Relaxed point defects in Nb3AlC2 (P63/mmc)

Each is one defect in a periodic cell, named by the atoms that it adds and removes. Nearby atoms may have rearranged, and its site needn't be the most stable one. Unless it was free, the lattice is the bulk crystal's, which may come from another functional.

Hf in place of one Nb atom (Al18C36HfNb53), relaxed in r2SCAN:
108
Lattice="-4.6688 -8.0865 0 -9.3375 0 0 0 0 -19.2218" pbc="T T T"
Nb -9.335 -5.39 -19.217
C -12.433 -7.178 -17.881
C -9.335 -7.183 -17.888
C -6.237 -7.179 -17.881
C -10.888 -4.493 -17.888
C -7.782 -4.493 -17.888
C -4.666 -4.488 -17.894
C -9.336 -1.812 -17.881
C -6.22 -1.797 -17.894
C -3.112 -1.797 -17.894
Nb -6.223 -3.593 -16.657
Nb -3.109 -3.593 -16.657
Nb -4.666 -0.897 -16.657
Nb -10.885 -6.285 -16.649
Nb -7.784 -6.285 -16.65
Nb -4.666 -6.282 -16.65
Nb -9.335 -3.599 -16.65
Nb -7.773 -0.9 -16.65
Nb -1.558 -0.9 -16.65
Al -14.005 -8.086 -14.414
Al -10.89 -8.085 -14.414
Al -7.782 -8.085 -14.414
Al -12.447 -5.389 -14.414
Al -9.336 -5.39 -14.409
Al -6.225 -5.389 -14.414
Al -10.893 -2.697 -14.414
Al -7.78 -2.697 -14.414
Al -4.668 -2.695 -14.415
Nb -10.892 -6.288 -12.173
Nb -7.778 -6.288 -12.173
Nb -4.666 -6.287 -12.175
Nb -9.335 -3.592 -12.173
Nb -6.222 -3.592 -12.174
Nb -3.11 -3.592 -12.174
Nb -7.778 -0.897 -12.175
Nb -4.666 -0.897 -12.174
Nb -1.554 -0.897 -12.175
C -12.448 -7.187 -10.934
C -9.335 -7.187 -10.933
C -6.222 -7.187 -10.934
C -10.891 -4.491 -10.933
C -7.779 -4.491 -10.933
C -4.666 -4.491 -10.933
C -9.335 -1.795 -10.934
C -6.223 -1.796 -10.933
C -3.11 -1.796 -10.933
Nb -14.004 -8.085 -9.61
Nb -10.891 -8.085 -9.61
Nb -7.779 -8.085 -9.61
Nb -12.448 -5.39 -9.61
Nb -9.335 -5.39 -9.61
Nb -6.223 -5.39 -9.61
Nb -10.891 -2.694 -9.61
Nb -7.779 -2.694 -9.61
Nb -4.666 -2.694 -9.61
C -10.891 -6.288 -8.287
C -7.779 -6.288 -8.287
C -4.666 -6.289 -8.287
C -9.335 -3.592 -8.287
C -6.223 -3.593 -8.287
C -3.11 -3.593 -8.287
C -7.779 -0.897 -8.287
C -4.666 -0.897 -8.287
C -1.553 -0.897 -8.287
Nb -12.447 -7.186 -7.045
Nb -9.335 -7.186 -7.047
Nb -6.223 -7.186 -7.045
Nb -10.891 -4.491 -7.047
Nb -7.779 -4.491 -7.047
Nb -4.666 -4.491 -7.047
Nb -9.335 -1.796 -7.045
Nb -6.223 -1.795 -7.047
Nb -3.11 -1.795 -7.047
Al -14.004 -8.085 -4.806
Al -9.337 -5.391 -4.805
Al -6.224 -5.388 -4.806
Al -3.111 -5.388 -4.806
Al -7.778 -2.696 -4.806
Al -4.666 -2.694 -4.811
Al -1.556 -2.696 -4.806
Al -6.222 0 -4.806
Al -3.113 0 -4.806
Nb -12.443 -7.184 -2.57
Nb -9.335 -7.187 -2.563
Nb -6.228 -7.184 -2.57
Nb -10.892 -4.491 -2.563
Nb -7.779 -4.491 -2.563
Nb -4.667 -4.484 -2.57
Nb -9.335 -1.801 -2.57
Nb -6.217 -1.799 -2.57
Nb -3.116 -1.799 -2.57
C -10.889 -6.287 -1.326
C -7.781 -6.287 -1.326
C -4.666 -6.271 -1.339
C -9.335 -3.595 -1.326
C -6.219 -3.591 -1.332
C -3.113 -3.591 -1.332
C -7.764 -0.905 -1.339
C -4.666 -0.901 -1.332
C -1.568 -0.905 -1.339
Hf -14.004 -8.085 0.001
Nb -10.882 -8.085 0.001
Nb -7.788 -8.085 0
Nb -12.443 -5.382 0.001
Nb -6.227 -5.382 0.001
Nb -10.896 -2.702 0
Nb -7.774 -2.702 0.001
Nb -4.666 -2.694 -0.003

Hf in place of one Al atom (Al17C36HfNb54), relaxed in r2SCAN:
108
Lattice="-4.6688 -8.0865 0 -9.3375 0 0 0 0 -19.2218" pbc="T T T"
Nb -9.335 -5.39 -19.219
C -12.443 -7.184 -17.927
C -9.335 -7.185 -17.898
C -6.228 -7.184 -17.927
C -10.89 -4.492 -17.898
C -7.781 -4.492 -17.898
C -4.666 -4.483 -17.926
C -9.335 -1.801 -17.927
C -6.215 -1.8 -17.926
C -3.118 -1.8 -17.926
Nb -10.903 -6.295 -16.66
Nb -7.767 -6.295 -16.66
Nb -4.666 -6.265 -16.715
Nb -9.335 -3.579 -16.66
Nb -6.218 -3.59 -16.669
Nb -3.114 -3.59 -16.669
Nb -7.758 -0.909 -16.715
Nb -4.666 -0.902 -16.669
Nb -1.574 -0.909 -16.716
Hf -14.003 -8.085 -14.415
Al -9.336 -5.39 -14.416
Al -6.175 -5.378 -14.416
Al -3.157 -5.379 -14.416
Al -7.745 -2.659 -14.416
Al -4.667 -2.694 -14.416
Al -1.586 -2.658 -14.416
Al -6.237 -0.045 -14.416
Al -3.095 -0.045 -14.416
Nb -10.903 -6.295 -12.171
Nb -7.767 -6.295 -12.171
Nb -9.335 -3.579 -12.171
Nb -6.218 -3.59 -12.162
Nb -3.114 -3.59 -12.162
Nb -4.666 -0.902 -12.162
Nb -4.666 -6.264 -12.116
Nb -7.758 -0.909 -12.116
Nb -1.574 -0.909 -12.115
C -12.443 -7.184 -10.904
C -9.335 -7.184 -10.933
C -6.227 -7.184 -10.904
C -10.889 -4.492 -10.933
C -7.781 -4.492 -10.934
C -4.666 -4.483 -10.905
C -9.335 -1.801 -10.904
C -6.215 -1.8 -10.905
C -3.118 -1.8 -10.905
Nb -14.004 -8.085 -9.59
Nb -10.886 -8.082 -9.587
Nb -7.784 -8.082 -9.587
Nb -12.442 -5.387 -9.587
Nb -9.335 -5.39 -9.612
Nb -6.229 -5.387 -9.587
Nb -10.891 -2.701 -9.587
Nb -7.78 -2.701 -9.587
Nb -4.667 -2.694 -9.599
C -10.89 -6.287 -8.274
C -7.781 -6.287 -8.274
C -4.667 -6.285 -8.268
C -9.335 -3.595 -8.274
C -6.223 -3.593 -8.267
C -3.11 -3.593 -8.267
C -7.776 -0.899 -8.268
C -4.667 -0.897 -8.267
C -1.557 -0.899 -8.268
Nb -12.448 -7.187 -7.033
Nb -9.335 -7.185 -7.04
Nb -6.222 -7.187 -7.033
Nb -10.89 -4.492 -7.04
Nb -7.78 -4.492 -7.04
Nb -4.667 -4.491 -7.033
Nb -9.335 -1.795 -7.033
Nb -6.223 -1.796 -7.033
Nb -3.11 -1.796 -7.033
Al -14.004 -8.085 -4.805
Al -10.888 -8.083 -4.805
Al -7.783 -8.083 -4.805
Al -12.444 -5.388 -4.805
Al -9.335 -5.39 -4.805
Al -6.227 -5.388 -4.805
Al -10.891 -2.699 -4.805
Al -7.779 -2.699 -4.805
Al -4.667 -2.694 -4.805
Nb -12.448 -7.187 -2.576
Nb -9.335 -7.185 -2.57
Nb -6.222 -7.187 -2.576
Nb -10.89 -4.492 -2.57
Nb -7.78 -4.492 -2.569
Nb -4.667 -4.491 -2.576
Nb -9.335 -1.795 -2.576
Nb -6.223 -1.796 -2.576
Nb -3.11 -1.796 -2.576
C -10.89 -6.287 -1.335
C -7.781 -6.287 -1.335
C -4.666 -6.285 -1.341
C -9.335 -3.595 -1.335
C -6.223 -3.593 -1.342
C -3.11 -3.593 -1.342
C -7.776 -0.899 -1.341
C -4.666 -0.897 -1.342
C -1.557 -0.899 -1.341
Nb -14.004 -8.085 -0.019
Nb -10.886 -8.082 -0.022
Nb -7.784 -8.082 -0.022
Nb -12.442 -5.387 -0.022
Nb -6.229 -5.387 -0.022
Nb -10.891 -2.701 -0.022
Nb -7.78 -2.701 -0.022
Nb -4.666 -2.694 -0.01

Hf in place of one C atom (Al18C35HfNb54), relaxed in r2SCAN:
108
Lattice="-4.6688 -8.0865 0 -9.3375 0 0 0 0 -19.2218" pbc="T T T"
Nb -4.72 -8.065 -19.201
Nb -6.275 -5.36 -19.205
Nb -3.154 -5.359 -19.211
C -12.493 -7.166 -17.901
C -9.382 -7.163 -17.915
C -6.276 -7.163 -17.898
C -10.936 -4.467 -17.909
C -7.83 -4.465 -17.899
C -4.712 -4.463 -17.893
C -9.384 -1.778 -17.908
C -6.269 -1.775 -17.917
C -3.158 -1.775 -17.916
Nb -10.939 -6.264 -16.672
Nb -7.832 -6.265 -16.669
Nb -4.714 -6.265 -16.66
Nb -9.385 -3.567 -16.683
Nb -6.273 -3.564 -16.671
Nb -3.156 -3.565 -16.673
Nb -7.826 -0.873 -16.671
Nb -4.717 -0.871 -16.68
Nb -1.605 -0.875 -16.672
Al -10.934 -8.067 -14.441
Al -7.83 -8.07 -14.441
Al -4.712 -8.068 -14.44
Al -6.268 -5.366 -14.441
Al -3.154 -5.364 -14.44
Al -9.382 -5.346 -14.441
Al -7.84 -2.679 -14.441
Al -4.707 -2.664 -14.443
Al -1.581 -2.677 -14.44
Nb -10.933 -6.269 -12.218
Nb -7.823 -6.267 -12.219
Nb -4.708 -6.267 -12.196
Nb -9.38 -3.568 -12.181
Nb -6.264 -3.567 -12.219
Nb -3.154 -3.564 -12.22
Nb -7.821 -0.873 -12.217
Nb -4.714 -0.873 -12.205
Nb -1.601 -0.874 -12.216
C -12.493 -7.165 -10.99
C -9.372 -7.164 -10.985
C -6.271 -7.168 -10.992
C -10.945 -4.476 -10.987
C -7.793 -4.481 -10.989
C -4.704 -4.463 -10.999
C -9.378 -1.761 -10.983
C -6.264 -1.777 -10.982
C -3.154 -1.773 -10.98
Nb -10.937 -8.058 -9.661
Nb -7.817 -8.065 -9.66
Nb -6.297 -5.351 -9.712
Nb -3.102 -5.328 -9.725
Nb -4.705 -2.68 -9.658
Nb -0.047 -0.038 -9.714
Nb -9.362 -5.368 -9.644
Nb -7.81 -2.673 -9.646
Nb -1.606 -2.673 -9.635
C -10.902 -6.265 -8.368
C -7.814 -6.254 -8.35
C -7.822 -0.899 -8.354
C -9.375 -3.574 -8.308
C -3.152 -3.573 -8.333
C -6.267 -3.549 -8.345
C -4.709 -0.879 -8.331
C -1.622 -0.889 -8.333
Nb -6.256 -7.158 -7.186
Hf -12.574 -7.102 -7.173
Nb -4.745 -4.489 -7.196
Nb -9.378 -7.157 -7.085
Nb -10.943 -4.495 -7.103
Nb -7.778 -4.468 -7.114
Nb -9.395 -1.766 -7.111
Nb -3.17 -1.802 -7.053
Nb -6.266 -1.746 -7.072
Al -9.19 -5.282 -4.853
Al -5.192 -3.247 -4.877
Al -2.396 -0.127 -4.873
Al -13.791 -7.99 -4.813
Nb -11.112 -7.181 -4.81
Al -6.3 -5.609 -4.844
Al -3.355 -5.148 -4.835
Al -10.85 -2.769 -4.847
Al -7.938 -2.599 -4.848
Al -4.723 -0.871 -4.841
Nb -9.368 -7.162 -2.599
Nb -10.944 -4.502 -2.604
Nb -7.796 -4.465 -2.578
Nb -9.393 -1.773 -2.579
Nb -6.256 -1.769 -2.615
Nb -3.161 -1.799 -2.632
Nb -6.251 -7.164 -2.511
Nb -12.537 -7.137 -2.5
Nb -4.737 -4.493 -2.501
C -9.383 -3.574 -1.359
C -10.924 -6.273 -1.325
C -7.82 -6.252 -1.321
C -4.732 -6.261 -1.267
C -3.15 -3.578 -1.338
C -6.277 -3.549 -1.329
C -7.828 -0.884 -1.335
C -4.71 -0.88 -1.343
C -1.618 -0.887 -1.331
Nb -10.937 -8.063 -0.018
Nb -7.829 -8.067 -0.011
Nb -9.376 -5.363 -0.018
Nb -7.823 -2.669 -0.017
Nb -4.711 -2.669 -0.018
Nb -1.605 -2.677 -0.024
